Relaxed surfaces of Y2NF (R-3m)

Miller indices refer to the conventional cell with roughly a = 3.4 Å, c = 17.3 Å. A slab's termination, or an adsorbate's site, needn't be the most stable one. Unless it was free, the lattice is the bulk crystal's, which may come from another functional.

A (0001) slab (2 F, 2 N and 4 Y atoms), relaxed in RPBE with the first 5 atoms held:
8
Lattice="3.5343 0 0 -1.7671 3.0608 0 0 0 25.5883" pbc="T T F"
Y 0 0 6.343
N 0 2.041 7.851
Y 1.767 1.02 8.969
F 0 0 10.667
Y 0 2.041 12.421
N 1.767 1.02 13.721
Y 0 0 15.012
F 0 2.041 16.273

A (0001) slab with N added as an adsorbate (6 F, 7 N and 12 Y atoms), relaxed in RPBE with the first 15 atoms held:
25
Lattice="0 6.1216 0 -5.3014 3.0608 0 0 0 25.5883" pbc="T T F"
F -3.534 2.041 6.833
F 0 2.041 6.833
F -1.767 5.101 6.833
Y 0 0 8.096
Y -1.767 3.061 8.096
Y -3.534 6.122 8.096
N -1.767 1.02 9.41
N -3.534 4.081 9.41
N 0 4.081 9.41
Y -3.534 2.041 10.667
Y 0 2.041 10.667
Y -1.767 5.101 10.667
F 0 0 12.421
F -1.767 3.061 12.421
F -3.534 6.122 12.421
Y 0 4.078 13.981
Y -3.534 4.078 14.152
Y -1.767 7.138 14.152
N 0 2.106 15.147
N -1.708 5.064 15.147
N -3.594 8.125 15.147
Y -1.681 3.104 16.829
Y 0 6.016 16.829
Y -3.62 6.165 16.829
N 0 4.075 17.745
